Relaxed structures from a DFT study of Cl substituting for Cu at the metastable form of the coincidence interface of Al-terminated θ-CuAl2(001) with N-terminated WC-type TaN(0001)

They can include metastable forms and reference structures, such as a clean host or a free molecule. Learned potentials proposed many of the starting structures, and made any amorphous part.

A slab (Al70ClCu34N60Ta45), relaxed in r2SCAN with the first 48 atoms held:
210
Lattice="6.0007 6.0007 0 -12.0015 6.0007 0 0 0 35.68" pbc="T T F"
Ta 0.406 1.334 13.439
Ta 2.379 3.336 13.401
Ta -6.038 5.78 13.444
Ta -8.828 6.54 13.379
Ta -4.007 7.711 13.428
Ta -4.772 10.523 13.443
Ta -2.414 2.139 13.466
Ta -5.202 2.934 13.484
Ta -0.398 4.147 13.478
Ta -3.206 4.921 13.535
Ta 4.409 5.306 13.467
Ta 1.585 6.112 13.48
Ta -1.187 6.921 13.515
Ta -6.847 8.548 13.485
Ta -2.041 9.744 13.464
N 0.813 2.938 14.83
N -1.954 3.702 14.824
N -4.922 4.561 14.791
N -7.68 5.395 14.809
N 0.007 5.747 14.82
N -10.389 6.131 14.807
N -2.795 6.582 14.825
N -5.625 7.399 14.766
N 2.019 7.687 14.844
N -8.499 8.133 14.788
N -3.623 9.255 14.849
N -1.195 0.928 14.883
N 2.797 4.888 14.87
N -6.329 10.164 14.871
N -0.79 8.56 15.039
Al -6.528 4.344 15.823
Al -5.279 8.895 15.844
Al -0.747 2.615 15.869
Al 3.145 6.457 15.865
Al -8.827 6.557 15.943
Al -2.45 8.074 15.897
Al -5.905 11.74 15.856
Al 2.391 3.307 15.981
Cu -4.434 6.116 15.994
Al 0.831 8.003 16.276
Cu -2.296 4.646 16.617
Al 0.194 5.395 16.667
Al -6.345 6.666 17.546
Al -4.558 4.31 17.619
Cu -1.106 0.701 17.705
Cu -2.805 2.608 17.842
Cu -3.472 9.281 17.811
Cu -8.476 8.254 17.87
N -1.285 1.008 6.515
N 0.716 3.008 6.51
N -2.081 3.806 6.535
N -4.876 4.602 6.535
N 2.718 5.01 6.513
N -7.678 5.402 6.508
N -0.08 5.806 6.534
N -10.484 6.207 6.499
N -2.877 6.602 6.536
N -5.68 7.405 6.512
N 1.92 7.806 6.534
N -8.482 8.209 6.498
N -0.877 8.601 6.533
N -3.679 9.405 6.512
N -6.485 10.209 6.506
Ta 0.368 1.355 7.565
Ta -2.43 2.154 7.592
Ta -5.227 2.951 7.6
Ta 2.369 3.357 7.561
Ta -0.429 4.154 7.59
Ta -3.226 4.951 7.605
Ta 4.369 5.357 7.573
Ta -6.029 5.753 7.578
Ta 1.571 6.155 7.591
Ta -8.831 6.555 7.553
Ta -1.226 6.951 7.603
Ta -4.029 7.754 7.578
Ta -6.83 8.556 7.566
Ta -2.028 9.753 7.578
Ta -4.831 10.555 7.564
N -1.212 0.933 9.141
N 0.786 2.935 9.135
N 2.791 4.938 9.14
N -7.603 5.324 9.136
N -10.412 6.129 9.124
N -5.606 7.33 9.14
N -8.407 8.135 9.124
N -3.603 9.326 9.14
N -6.409 10.132 9.134
N -2.01 3.733 9.162
N -4.803 4.528 9.163
N -0.008 5.734 9.161
N -2.801 6.525 9.165
N 1.991 7.733 9.161
N -0.803 8.526 9.162
Ta 0.388 1.331 10.541
Ta 2.391 3.334 10.535
Ta -8.81 6.53 10.525
Ta -6.809 8.534 10.546
Ta -4.809 10.529 10.542
Ta -2.409 2.132 10.571
Ta -5.208 2.931 10.581
Ta -0.411 4.133 10.568
Ta -3.208 4.929 10.588
Ta 4.394 5.333 10.554
Ta -6.007 5.731 10.555
Ta 1.593 6.134 10.569
Ta -1.205 6.93 10.585
Ta -4.005 7.725 10.554
Ta -2.004 9.727 10.557
N -1.21 0.93 11.993
N 0.785 2.931 11.978
N -2.016 3.737 12.025
N -4.814 4.538 12.026
N 2.799 4.939 11.992
N -7.615 5.333 11.98
N -0.01 5.74 12.019
N -10.423 6.135 11.968
N -2.799 6.518 12.026
N -5.626 7.349 11.982
N 1.987 7.739 12.019
N -8.414 8.142 11.964
N -0.809 8.538 12.023
N -3.607 9.33 11.986
N -6.409 10.135 11.997
Cu 1.27 1.334 17.725
Cu 2.109 6.449 18.083
Cu -0.426 3.427 18.175
Cu -6.987 3.913 18.217
Cu -3.816 6.714 18.239
Cu -6.104 9.146 18.193
Al -8.84 5.581 18.51
Al 3.835 4.662 18.866
Al -2.37 4.764 19.238
Al -1.72 7.684 19.199
Al -5.539 11.483 19.334
Al 0.241 5.687 19.539
Al 1.689 2.997 19.617
Al -4.424 2.557 19.739
Al -1.552 1.52 19.805
Al -5.608 5.459 19.81
Al -7.346 7.471 19.897
Al -4.401 8.597 19.911
Cu 2.393 6.34 20.588
Cu -9.617 6.659 20.574
Cu -6.562 3.367 20.682
Cu -0.566 3.599 20.659
Cu -3.527 6.421 20.722
Cu -6.521 9.585 20.686
Al 0.384 1.508 21.839
Al -7.634 5.444 21.794
Al 4.425 5.521 21.81
Al -2.679 2.569 21.94
Al -1.523 5.546 21.942
Al -2.558 8.456 21.941
Al -4.455 10.456 21.888
Al -4.544 4.38 22.02
Al 1.431 4.493 22.02
Al -5.654 7.354 21.988
Al 0.387 7.394 21.96
Al -8.673 8.622 22.015
Cu -6.598 3.428 23.143
Cu -0.598 3.519 23.082
Cu -3.542 6.44 23.138
Cu -9.617 6.466 23.148
Cu 2.419 6.492 23.126
Cu -6.564 9.484 23.167
Al -5.801 11.676 23.899
Al -1.616 1.561 24.127
Al -7.573 7.357 24.128
Al -8.599 4.42 24.191
Al -4.527 8.478 24.152
Al -4.588 2.454 24.326
Al 1.448 2.522 24.324
Al -2.618 4.391 24.311
Al 3.413 4.5 24.291
Al -5.634 5.473 24.328
Al 0.469 5.454 24.391
Al -1.55 7.37 24.448
Cu -0.562 3.37 25.542
Cu -6.672 3.419 25.619
Cu -3.658 6.477 25.584
Al -10.07 6.067 25.91
Al -6.155 9.964 25.907
Cu -0.643 0.511 26.11
Al 2.746 6.671 26.065
Cu -6.04 7.493 26.081
Cu 1.754 4.379 26.328
Cu 0.313 7.104 26.34
Al -8.52 8.534 26.36
Al -4.39 4.263 26.459
Al -3.525 9.291 26.468
Al -7.466 5.537 26.584
Al -1.487 5.257 26.702
Cu 1.041 2.129 26.983
Cu -1.966 7.6 27.11
Al -1.647 2.491 27.605
Al 4.218 5.001 27.81
Cu -4.058 2.239 27.916
Al -4.463 6.845 27.926
Al -0.348 9.17 28.131
Al 1.353 5.894 28.393
Al -9.174 6.668 28.457
Al -6.844 8.359 28.454
Al -4.949 10.264 28.633
Al 0.068 0.731 28.723
Al 2.363 3.373 28.724
Al -4.064 4.364 29.141
Al -6.647 5.68 29.137
Al -2.122 6.145 29.184
Al -2.832 8.816 29.173
Cl -0.18 5.885 30.331

A slab (Al70Cu35N60Ta45), relaxed in r2SCAN with the first 48 atoms held:
210
Lattice="6.0007 6.0007 0 -12.0015 6.0007 0 0 0 35.68" pbc="T T F"
Ta 0.406 1.334 13.439
Ta 2.379 3.336 13.401
Ta -6.038 5.78 13.444
Ta -8.828 6.54 13.379
Ta -4.007 7.711 13.428
Ta -4.772 10.523 13.443
Ta -2.414 2.139 13.466
Ta -5.202 2.934 13.484
Ta -0.398 4.147 13.478
Ta -3.206 4.921 13.535
Ta 4.409 5.306 13.467
Ta 1.585 6.112 13.48
Ta -1.187 6.921 13.515
Ta -6.847 8.548 13.485
Ta -2.041 9.744 13.464
N 0.813 2.938 14.83
N -1.954 3.702 14.824
N -4.922 4.561 14.791
N -7.68 5.395 14.809
N 0.007 5.747 14.82
N -10.389 6.131 14.807
N -2.795 6.582 14.825
N -5.625 7.399 14.766
N 2.019 7.687 14.844
N -8.499 8.133 14.788
N -3.623 9.255 14.849
N -1.195 0.928 14.883
N 2.797 4.888 14.87
N -6.329 10.164 14.871
N -0.79 8.56 15.039
Al -6.528 4.344 15.823
Al -5.279 8.895 15.844
Al -0.747 2.615 15.869
Al 3.145 6.457 15.865
Al -8.827 6.557 15.943
Al -2.45 8.074 15.897
Al -5.905 11.74 15.856
Al 2.391 3.307 15.981
Cu -4.434 6.116 15.994
Al 0.831 8.003 16.276
Cu -2.296 4.646 16.617
Al 0.194 5.395 16.667
Al -6.345 6.666 17.546
Al -4.558 4.31 17.619
Cu -1.106 0.701 17.705
Cu -2.805 2.608 17.842
Cu -3.472 9.281 17.811
Cu -8.476 8.254 17.87
N -1.285 1.008 6.515
N 0.716 3.008 6.51
N -2.081 3.806 6.535
N -4.876 4.602 6.535
N 2.718 5.01 6.513
N -7.678 5.402 6.508
N -0.08 5.806 6.534
N -10.485 6.207 6.499
N -2.877 6.602 6.536
N -5.68 7.405 6.513
N 1.92 7.806 6.534
N -8.483 8.209 6.498
N -0.876 8.601 6.533
N -3.679 9.405 6.512
N -6.485 10.209 6.506
Ta 0.368 1.355 7.565
Ta -2.43 2.154 7.592
Ta -5.227 2.951 7.6
Ta 2.369 3.357 7.561
Ta -0.429 4.154 7.59
Ta -3.226 4.951 7.605
Ta 4.369 5.357 7.573
Ta -6.029 5.753 7.578
Ta 1.571 6.155 7.591
Ta -8.831 6.555 7.553
Ta -1.226 6.951 7.603
Ta -4.029 7.754 7.579
Ta -6.83 8.556 7.566
Ta -2.028 9.753 7.578
Ta -4.831 10.555 7.564
N -1.212 0.933 9.141
N 0.786 2.936 9.135
N 2.791 4.938 9.14
N -7.603 5.324 9.136
N -10.412 6.129 9.124
N -5.606 7.33 9.14
N -8.407 8.135 9.125
N -3.603 9.326 9.14
N -6.409 10.132 9.134
N -2.01 3.734 9.162
N -4.803 4.528 9.164
N -0.008 5.734 9.162
N -2.801 6.525 9.165
N 1.991 7.733 9.161
N -0.803 8.527 9.162
Ta 0.387 1.331 10.542
Ta 2.391 3.334 10.535
Ta -8.81 6.53 10.525
Ta -6.809 8.534 10.547
Ta -4.809 10.529 10.542
Ta -2.409 2.132 10.571
Ta -5.208 2.931 10.581
Ta -0.411 4.133 10.568
Ta -3.208 4.929 10.589
Ta 4.394 5.333 10.554
Ta -6.007 5.731 10.555
Ta 1.593 6.134 10.57
Ta -1.205 6.93 10.585
Ta -4.006 7.725 10.554
Ta -2.004 9.727 10.557
N -1.211 0.93 11.993
N 0.785 2.931 11.978
N -2.016 3.737 12.025
N -4.814 4.538 12.026
N 2.799 4.939 11.992
N -7.615 5.333 11.98
N -0.01 5.74 12.019
N -10.423 6.135 11.968
N -2.799 6.518 12.026
N -5.626 7.349 11.982
N 1.987 7.739 12.019
N -8.415 8.142 11.964
N -0.809 8.538 12.023
N -3.607 9.33 11.986
N -6.409 10.135 11.997
Cu 1.272 1.341 17.742
Cu 2.112 6.447 18.085
Cu -0.438 3.442 18.169
Cu -6.975 3.899 18.218
Cu -3.812 6.719 18.236
Cu -6.115 9.135 18.187
Al -8.814 5.576 18.491
Al 3.845 4.68 18.876
Al -2.379 4.773 19.24
Al -1.718 7.681 19.221
Al -5.515 11.446 19.265
Al 0.246 5.698 19.544
Al 1.678 3.07 19.572
Al -4.432 2.567 19.738
Al -1.524 1.516 19.813
Al -5.598 5.462 19.811
Al -7.322 7.472 19.897
Al -4.415 8.602 19.91
Cu -9.628 6.712 20.497
Cu 2.408 6.362 20.596
Cu -6.573 3.379 20.681
Cu -0.581 3.611 20.653
Cu -3.52 6.441 20.719
Cu -6.537 9.607 20.682
Al 0.399 1.526 21.845
Al -7.627 5.449 21.817
Al -4.47 10.518 21.824
Al -2.676 2.571 21.949
Al -1.511 5.576 21.947
Al 4.474 5.562 21.851
Al -4.542 4.404 22.017
Al 1.397 4.525 21.999
Al -5.65 7.368 21.997
Al 0.391 7.423 21.968
Al -2.595 8.518 21.95
Al -8.683 8.66 21.959
Cu -9.561 6.511 23.013
Cu -6.623 3.481 23.132
Cu -0.594 3.522 23.093
Cu -3.541 6.483 23.136
Cu 2.442 6.51 23.137
Cu -6.587 9.523 23.154
Al -5.567 11.613 24.013
Al -1.493 1.474 24.082
Al -7.544 7.379 24.114
Al -2.635 4.394 24.231
Al 3.286 4.398 24.167
Al -4.574 8.518 24.163
Al 1.387 2.416 24.335
Al -4.58 2.482 24.29
Al -8.71 4.481 24.315
Al -5.604 5.506 24.34
Al 0.478 5.452 24.394
Al -1.524 7.449 24.378
Cu -0.63 3.394 25.581
Cu -6.579 3.508 25.571
Cu -3.675 6.557 25.589
Al -6.535 9.858 25.806
Al 2.765 6.545 25.947
Cu -0.656 0.346 26.095
Cu 1.836 4.234 26.249
Cu -6.041 7.447 26.24
Cu 0.38 7.207 26.336
Al -8.628 8.187 26.404
Al -4.239 4.224 26.458
Al -1.533 5.467 26.48
Al -10.258 5.72 26.544
Al -7.581 5.499 26.553
Al -3.998 8.992 26.69
Cu 0.949 2.057 26.912
Cu -1.911 7.856 26.907
Al -1.519 1.988 27.731
Cu -3.945 2.237 27.912
Al -6.207 3.295 28.114
Cu -0.104 4.091 28.084
Al 4.346 5.184 28.125
Al -3.67 6.499 28.147
Al 1.656 5.854 28.356
Al -6.795 8.623 28.432
Al 2.354 3.257 28.682
Al -2.601 4.136 28.731
Al -6.177 6.01 28.716
Al -8.78 6.637 28.823
Al -0.929 6.475 28.922
Al 0.51 0.799 28.976
Al -4.694 10.291 28.963
Al -2.556 8.74 29.205

A slab (Al70ClCu34N60Ta45), relaxed in r2SCAN with the first 48 atoms held:
210
Lattice="6.0007 6.0007 0 -12.0015 6.0007 0 0 0 35.68" pbc="T T F"
Ta 0.406 1.334 13.439
Ta 2.379 3.336 13.401
Ta -6.038 5.78 13.444
Ta -8.828 6.54 13.379
Ta -4.007 7.711 13.428
Ta -4.772 10.523 13.443
Ta -2.414 2.139 13.466
Ta -5.202 2.934 13.484
Ta -0.398 4.147 13.478
Ta -3.206 4.921 13.535
Ta 4.409 5.306 13.467
Ta 1.585 6.112 13.48
Ta -1.187 6.921 13.515
Ta -6.847 8.548 13.485
Ta -2.041 9.744 13.464
N 0.813 2.938 14.83
N -1.954 3.702 14.824
N -4.922 4.561 14.791
N -7.68 5.395 14.809
N 0.007 5.747 14.82
N -10.389 6.131 14.807
N -2.795 6.582 14.825
N -5.625 7.399 14.766
N 2.019 7.687 14.844
N -8.499 8.133 14.788
N -3.623 9.255 14.849
N -1.195 0.928 14.883
N 2.797 4.888 14.87
N -6.329 10.164 14.871
N -0.79 8.56 15.039
Al -6.528 4.344 15.823
Al -5.279 8.895 15.844
Al -0.747 2.615 15.869
Al 3.145 6.457 15.865
Al -8.827 6.557 15.943
Al -2.45 8.074 15.897
Al -5.905 11.74 15.856
Al 2.391 3.307 15.981
Cu -4.434 6.116 15.994
Al 0.831 8.003 16.276
Cu -2.296 4.646 16.617
Al 0.194 5.395 16.667
Al -6.345 6.666 17.546
Al -4.558 4.31 17.619
Cu -1.106 0.701 17.705
Cu -2.805 2.608 17.842
Cu -3.472 9.281 17.811
Cu -8.476 8.254 17.87
N -1.285 1.008 6.515
N 0.716 3.008 6.51
N -2.081 3.806 6.535
N -4.876 4.602 6.535
N 2.718 5.01 6.513
N -7.678 5.402 6.508
N -0.08 5.806 6.534
N -10.484 6.207 6.499
N -2.877 6.602 6.536
N -5.68 7.405 6.512
N 1.92 7.806 6.534
N -8.482 8.209 6.498
N -0.876 8.601 6.533
N -3.679 9.405 6.512
N -6.485 10.209 6.506
Ta 0.368 1.355 7.564
Ta -2.43 2.154 7.592
Ta -5.227 2.951 7.6
Ta 2.369 3.357 7.561
Ta -0.429 4.154 7.589
Ta -3.226 4.951 7.605
Ta 4.369 5.357 7.573
Ta -6.029 5.753 7.578
Ta 1.571 6.155 7.591
Ta -8.831 6.555 7.553
Ta -1.226 6.951 7.603
Ta -4.029 7.754 7.579
Ta -6.83 8.556 7.566
Ta -2.028 9.753 7.578
Ta -4.831 10.555 7.564
N -1.212 0.933 9.141
N 0.786 2.935 9.135
N 2.791 4.938 9.14
N -7.603 5.324 9.136
N -10.412 6.129 9.124
N -5.606 7.33 9.14
N -8.407 8.135 9.124
N -3.603 9.326 9.14
N -6.409 10.132 9.134
N -2.01 3.733 9.162
N -4.803 4.528 9.163
N -0.008 5.734 9.161
N -2.801 6.525 9.165
N 1.991 7.733 9.161
N -0.803 8.526 9.162
Ta 0.388 1.331 10.541
Ta 2.391 3.334 10.535
Ta -8.81 6.53 10.524
Ta -6.809 8.534 10.546
Ta -4.809 10.529 10.542
Ta -2.409 2.132 10.571
Ta -5.208 2.931 10.581
Ta -0.41 4.133 10.568
Ta -3.208 4.929 10.588
Ta 4.394 5.333 10.554
Ta -6.007 5.731 10.555
Ta 1.593 6.134 10.569
Ta -1.205 6.93 10.585
Ta -4.005 7.725 10.554
Ta -2.004 9.727 10.557
N -1.21 0.93 11.993
N 0.785 2.931 11.978
N -2.016 3.737 12.025
N -4.814 4.538 12.026
N 2.799 4.939 11.992
N -7.615 5.332 11.98
N -0.01 5.74 12.019
N -10.423 6.135 11.968
N -2.799 6.519 12.026
N -5.626 7.349 11.982
N 1.987 7.739 12.018
N -8.414 8.142 11.964
N -0.809 8.538 12.023
N -3.607 9.33 11.986
N -6.409 10.135 11.997
Cu 1.273 1.332 17.7
Cu 2.12 6.439 18.096
Cu -0.415 3.422 18.168
Cu -6.986 3.925 18.204
Cu -3.818 6.712 18.234
Cu -6.116 9.16 18.196
Al -8.846 5.575 18.513
Al 3.825 4.654 18.896
Al -2.359 4.778 19.212
Al -1.722 7.689 19.192
Al -5.55 11.5 19.36
Al 0.251 5.678 19.539
Al 1.695 2.946 19.635
Al -4.402 2.535 19.741
Al -1.57 1.507 19.812
Al -5.612 5.485 19.811
Al -7.353 7.478 19.908
Al -4.424 8.598 19.909
Cu -6.552 3.373 20.637
Cu -0.574 3.594 20.63
Cu 2.392 6.308 20.624
Cu -9.61 6.619 20.594
Cu -3.528 6.428 20.713
Cu -6.533 9.586 20.709
Al 0.387 1.469 21.821
Al -7.627 5.465 21.814
Al -1.543 5.537 21.915
Al 4.43 5.509 21.861
Al 0.374 7.399 21.946
Al -2.588 8.5 21.899
Al -4.477 10.476 21.909
Al -2.707 2.503 21.966
Al -4.52 4.378 21.999
Al 1.426 4.427 22.015
Al -5.666 7.399 22.042
Al -8.648 8.555 22.062
Cu -0.641 3.485 23.036
Cu -6.608 3.479 23.061
Cu -3.579 6.461 23.123
Cu 2.363 6.412 23.172
Cu -9.571 6.461 23.185
Cu -6.569 9.499 23.197
Al -5.744 11.658 24
Al -1.642 1.517 24.146
Al 1.357 2.437 24.243
Al -8.625 4.414 24.201
Al -4.624 2.498 24.307
Al 3.369 4.342 24.257
Al -2.646 4.41 24.301
Al -5.608 5.508 24.299
Al 0.217 5.473 24.287
Al -1.615 7.472 24.264
Al -4.574 8.508 24.296
Al -7.537 7.449 24.367
Cu -6.65 3.443 25.516
Cu -0.572 3.379 25.492
Cu -3.553 6.498 25.584
Al 2.358 6.39 25.728
Al -9.847 6.224 25.942
Cu -0.306 0.887 26.103
Al -6.383 10.077 26.081
Cu -0.046 7.142 26.191
Cu -2.786 2.627 26.253
Cu -5.737 7.545 26.371
Al -3.018 8.976 26.494
Al -4.556 4.392 26.623
Al -7.278 5.521 26.561
Cu 3.239 4.395 26.73
Cu 1.492 2.533 26.777
Al -1.802 5.177 26.846
Cu 0.669 4.915 26.94
Al -8.149 8.075 27.104
Al -0.587 2.916 28.038
Al 3.905 6.595 28.025
Al -3.844 6.738 28.04
Al -0.566 8.947 27.961
Al -11.493 6.1 28.324
Al 1.245 6.848 28.356
Al -5.012 9.228 28.372
Al -9.023 5.127 28.531
Al -3.183 3.103 28.734
Al 1.932 4.13 28.914
Al -6.556 6.927 28.866
Al -7.44 10.074 28.952
Al -5.125 4.731 29.333
Al -2.665 8.639 29.535
Cl -2.37 8.175 31.593

A slab (Al70Cu35N60Ta45), relaxed in r2SCAN with the first 48 atoms held:
210
Lattice="6.0007 6.0007 0 -12.0015 6.0007 0 0 0 35.68" pbc="T T F"
Ta 0.406 1.334 13.439
Ta 2.379 3.336 13.401
Ta -6.038 5.78 13.444
Ta -8.828 6.54 13.379
Ta -4.007 7.711 13.428
Ta -4.772 10.523 13.443
Ta -2.414 2.139 13.466
Ta -5.202 2.934 13.484
Ta -0.398 4.147 13.478
Ta -3.206 4.921 13.535
Ta 4.409 5.306 13.467
Ta 1.585 6.112 13.48
Ta -1.187 6.921 13.515
Ta -6.847 8.548 13.485
Ta -2.041 9.744 13.464
N 0.813 2.938 14.83
N -1.954 3.702 14.824
N -4.922 4.561 14.791
N -7.68 5.395 14.809
N 0.007 5.747 14.82
N -10.389 6.131 14.807
N -2.795 6.582 14.825
N -5.625 7.399 14.766
N 2.019 7.687 14.844
N -8.499 8.133 14.788
N -3.623 9.255 14.849
N -1.195 0.928 14.883
N 2.797 4.888 14.87
N -6.329 10.164 14.871
N -0.79 8.56 15.039
Al -6.528 4.344 15.823
Al -5.279 8.895 15.844
Al -0.747 2.615 15.869
Al 3.145 6.457 15.865
Al -8.827 6.557 15.943
Al -2.45 8.074 15.897
Al -5.905 11.74 15.856
Al 2.391 3.307 15.981
Cu -4.434 6.116 15.994
Al 0.831 8.003 16.276
Cu -2.296 4.646 16.617
Al 0.194 5.395 16.667
Al -6.345 6.666 17.546
Al -4.558 4.31 17.619
Cu -1.106 0.701 17.705
Cu -2.805 2.608 17.842
Cu -3.472 9.281 17.811
Cu -8.476 8.254 17.87
N -1.285 1.008 6.515
N 0.716 3.008 6.51
N -2.081 3.806 6.535
N -4.876 4.602 6.535
N 2.718 5.011 6.513
N -7.678 5.402 6.508
N -0.08 5.806 6.534
N -10.485 6.207 6.499
N -2.877 6.602 6.536
N -5.68 7.405 6.512
N 1.92 7.806 6.534
N -8.482 8.209 6.498
N -0.877 8.601 6.533
N -3.679 9.405 6.512
N -6.485 10.209 6.506
Ta 0.368 1.355 7.565
Ta -2.43 2.154 7.592
Ta -5.227 2.952 7.6
Ta 2.369 3.357 7.561
Ta -0.429 4.154 7.59
Ta -3.226 4.952 7.605
Ta 4.369 5.357 7.573
Ta -6.029 5.753 7.578
Ta 1.571 6.155 7.591
Ta -8.831 6.556 7.553
Ta -1.226 6.951 7.603
Ta -4.029 7.754 7.579
Ta -6.83 8.556 7.566
Ta -2.028 9.753 7.578
Ta -4.831 10.555 7.564
N -1.212 0.933 9.141
N 0.786 2.936 9.135
N 2.791 4.938 9.14
N -7.603 5.324 9.136
N -10.412 6.129 9.124
N -5.606 7.33 9.14
N -8.407 8.135 9.124
N -3.603 9.326 9.14
N -6.409 10.132 9.134
N -2.01 3.734 9.162
N -4.803 4.528 9.163
N -0.008 5.734 9.161
N -2.801 6.525 9.165
N 1.991 7.733 9.161
N -0.803 8.526 9.162
Ta 0.388 1.331 10.541
Ta 2.391 3.334 10.535
Ta -8.81 6.53 10.524
Ta -6.809 8.534 10.546
Ta -4.809 10.529 10.542
Ta -2.409 2.132 10.571
Ta -5.208 2.931 10.581
Ta -0.411 4.133 10.568
Ta -3.208 4.929 10.588
Ta 4.394 5.333 10.554
Ta -6.007 5.731 10.555
Ta 1.593 6.134 10.569
Ta -1.205 6.93 10.585
Ta -4.006 7.725 10.554
Ta -2.004 9.727 10.557
N -1.21 0.93 11.994
N 0.785 2.931 11.978
N -2.016 3.737 12.025
N -4.814 4.538 12.026
N 2.799 4.939 11.992
N -7.615 5.333 11.98
N -0.011 5.74 12.019
N -10.423 6.135 11.968
N -2.799 6.519 12.026
N -5.626 7.349 11.982
N 1.987 7.739 12.018
N -8.414 8.142 11.964
N -0.809 8.538 12.023
N -3.607 9.33 11.986
N -6.409 10.135 11.997
Cu 1.268 1.325 17.696
Cu 2.124 6.445 18.089
Cu -0.418 3.428 18.157
Cu -6.99 3.934 18.213
Cu -3.827 6.731 18.235
Cu -6.111 9.159 18.209
Al -8.861 5.579 18.517
Al 3.825 4.649 18.898
Al -2.365 4.787 19.21
Al -1.724 7.699 19.192
Al -5.559 11.5 19.389
Al 0.259 5.693 19.526
Al 1.705 2.935 19.622
Al -4.416 2.54 19.728
Al -1.564 1.515 19.803
Al -5.607 5.487 19.81
Al -7.357 7.474 19.911
Al -4.409 8.635 19.931
Cu -0.564 3.607 20.602
Cu 2.404 6.325 20.611
Cu -9.603 6.614 20.611
Cu -6.55 3.378 20.654
Cu -3.526 6.451 20.706
Cu -6.534 9.573 20.748
Al 0.381 1.462 21.798
Al -7.628 5.457 21.822
Al -2.709 2.546 21.929
Al 4.434 5.497 21.866
Al -1.535 5.571 21.891
Al -2.573 8.515 21.926
Al -4.491 10.477 21.947
Al -4.516 4.41 21.994
Al 1.452 4.443 21.981
Al 0.404 7.41 21.96
Al -5.671 7.405 22.053
Al -8.65 8.535 22.082
Cu -0.641 3.535 22.983
Cu -6.582 3.487 23.081
Cu -3.565 6.49 23.11
Cu -9.594 6.436 23.215
Cu 2.421 6.426 23.154
Cu -6.582 9.49 23.267
Al -5.792 11.674 24.039
Al -1.61 1.59 24.089
Al 1.305 2.441 24.153
Al -8.584 4.421 24.247
Al -4.548 2.499 24.3
Al 3.291 4.312 24.294
Al -2.625 4.479 24.299
Al -5.605 5.518 24.312
Al 0.333 5.518 24.255
Al -1.55 7.452 24.32
Al -4.533 8.513 24.308
Al -7.567 7.398 24.378
Cu -0.591 3.474 25.42
Cu -6.581 3.421 25.527
Cu -3.562 6.546 25.553
Al 2.652 6.444 25.806
Al -9.999 6.161 25.972
Al -6.428 9.883 25.955
Cu -0.509 0.941 26.156
Cu 0.323 7.215 26.211
Cu -2.775 2.758 26.262
Cu -5.815 7.362 26.336
Al -2.889 8.899 26.479
Cu 1.428 2.538 26.595
Al -4.561 4.457 26.615
Cu 0.901 4.872 26.687
Al -7.352 5.372 26.692
Al -1.523 5.612 26.674
Cu 3.334 4.389 26.854
Al -8.253 7.972 27.033
Al -0.831 3.194 27.925
Al -0.377 8.733 27.999
Al -3.846 6.798 28.05
Al 4.119 6.423 28.248
Al -5.072 9.226 28.238
Al 0.72 0.985 28.471
Cu -2.779 4.666 28.515
Al -9.212 5.413 28.63
Al 1.226 6.254 28.556
Al -3.618 2.508 28.724
Al 1.797 3.627 28.862
Al -6.621 6.908 28.858
Al -7.527 9.703 29.003
Al -2.648 8.927 29.212
Al -5.141 4.719 29.303
